Relaxed surfaces of BaCu (P63/mmc)

Miller indices refer to the conventional cell with roughly a = 4.4 Å, c = 16.9 Å. A slab's termination, or an adsorbate's site, needn't be the most stable one. Unless it was free, the lattice is the bulk crystal's, which may come from another functional.

A (0001) slab (4 Ba and 4 Cu atoms), relaxed in r2SCAN+rVV10:
8
Lattice="4.4255 0 0 -2.2127 3.8326 0 0 0 28.1226" pbc="T T F"
Ba 2.213 1.278 7.893
Cu 0 0 9.905
Cu 0 2.555 9.907
Ba 2.213 1.278 12.01
Ba 0 2.555 16.112
Cu 0 0 18.218
Cu 2.213 1.278 18.215
Ba 0 2.555 20.23
